Relaxed structures: YNbN2

In YNbN2, one Nb atom in 8 was replaced by V, Zr or Ta. All runs used one cell of 32 atoms, in which the atoms and the lattice relaxed.

V substituting for Nb in YNbN2 (P63/mmc), 1 in 8, relaxed in r2SCAN:
{"group": "P-6m2", "cell": {"a": 6.359, "c": 11.024}, "sites": [["N", "2g", 0, 0, 0.3816], ["N", "2i", "2/3", "1/3", 0.117], ["N", "6n", 0.1661, 0.3322, 0.1159], ["N", "6n", 0.5002, 0.0004, 0.3816], ["Nb", "1f", "2/3", "1/3", 0.5], ["Nb", "3j", 0.0026, 0.5013, 0], ["Nb", "3k", 0.1665, 0.333, 0.5], ["V", "1a", 0, 0, 0], ["Y", "2h", "1/3", "2/3", 0.2504], ["Y", "6n", 0.3323, 0.1661, 0.2482]]}

V substituting for Nb in YNbN2 (P63/mmc), 1 in 8, relaxed in PBEsol:
{"group": "P-6m2", "cell": {"a": 6.307, "c": 10.942}, "sites": [["N", "2g", 0, 0, 0.3828], ["N", "2i", "2/3", "1/3", 0.1161], ["N", "6n", 0.0001, 0.5, 0.3827], ["N", "6n", 0.1652, 0.3303, 0.1147], ["Nb", "1f", "2/3", "1/3", 0.5], ["Nb", "3j", 0.0013, 0.5006, 0], ["Nb", "3k", 0.1666, 0.3332, 0.5], ["V", "1a", 0, 0, 0], ["Y", "2h", "1/3", "2/3", 0.2495], ["Y", "6n", 0.3323, 0.1662, 0.2485]]}

Zr substituting for Nb in YNbN2 (P63/mmc), 1 in 8, relaxed in r2SCAN:
{"group": "P-6m2", "cell": {"a": 6.412, "c": 11.051}, "sites": [["N", "2g", 0, 0, 0.3828], ["N", "2i", "2/3", "1/3", 0.1177], ["N", "6n", 0.1688, 0.3376, 0.1195], ["N", "6n", 0.5006, 0.0011, 0.3829], ["Nb", "1f", "2/3", "1/3", 0.5], ["Nb", "3j", 0.0012, 0.5006, 0], ["Nb", "3k", 0.1663, 0.3326, 0.5], ["Y", "2h", "1/3", "2/3", 0.2507], ["Y", "6n", 0.3339, 0.1669, 0.2492], ["Zr", "1a", 0, 0, 0]]}

Zr substituting for Nb in YNbN2 (P63/mmc), 1 in 8, relaxed in PBEsol:
{"group": "P-6m2", "cell": {"a": 6.365, "c": 10.958}, "sites": [["N", "2g", 0, 0, 0.3837], ["N", "2i", "2/3", "1/3", 0.1166], ["N", "6n", 0.1692, 0.3385, 0.1185], ["N", "6n", 0.5006, 0.0013, 0.3838], ["Nb", "1f", "2/3", "1/3", 0.5], ["Nb", "3j", 0.0017, 0.5008, 0], ["Nb", "3k", 0.1663, 0.3326, 0.5], ["Y", "2h", "1/3", "2/3", 0.2512], ["Y", "6n", 0.3338, 0.1669, 0.2491], ["Zr", "1a", 0, 0, 0]]}

Ta substituting for Nb in YNbN2 (P63/mmc), 1 in 8, relaxed in r2SCAN:
{"group": "P-6m2", "cell": {"a": 6.373, "c": 11.062}, "sites": [["N", "2g", 0, 0, 0.3823], ["N", "2i", "2/3", "1/3", 0.1182], ["N", "6n", 0.001, 0.5005, 0.382], ["N", "6n", 0.1646, 0.3292, 0.1175], ["Nb", "1f", "2/3", "1/3", 0.5], ["Nb", "3j", 0.5011, 0.0023, 0], ["Nb", "3k", 0.167, 0.3339, 0.5], ["Ta", "1a", 0, 0, 0], ["Y", "2h", "1/3", "2/3", 0.2478], ["Y", "6n", 0.3335, 0.1667, 0.2506]]}

Ta substituting for Nb in YNbN2 (P63/mmc), 1 in 8, relaxed in PBEsol:
{"group": "P-6m2", "cell": {"a": 6.325, "c": 10.979}, "sites": [["N", "2g", 0, 0, 0.3833], ["N", "2i", "2/3", "1/3", 0.117], ["N", "6n", 0.0008, 0.5004, 0.3831], ["N", "6n", 0.165, 0.3301, 0.1165], ["Nb", "1f", "2/3", "1/3", 0.5], ["Nb", "3j", 0.5008, 0.0016, 0], ["Nb", "3k", 0.1669, 0.3337, 0.5], ["Ta", "1a", 0, 0, 0], ["Y", "2h", "1/3", "2/3", 0.2484], ["Y", "6n", 0.3335, 0.1667, 0.2505]]}
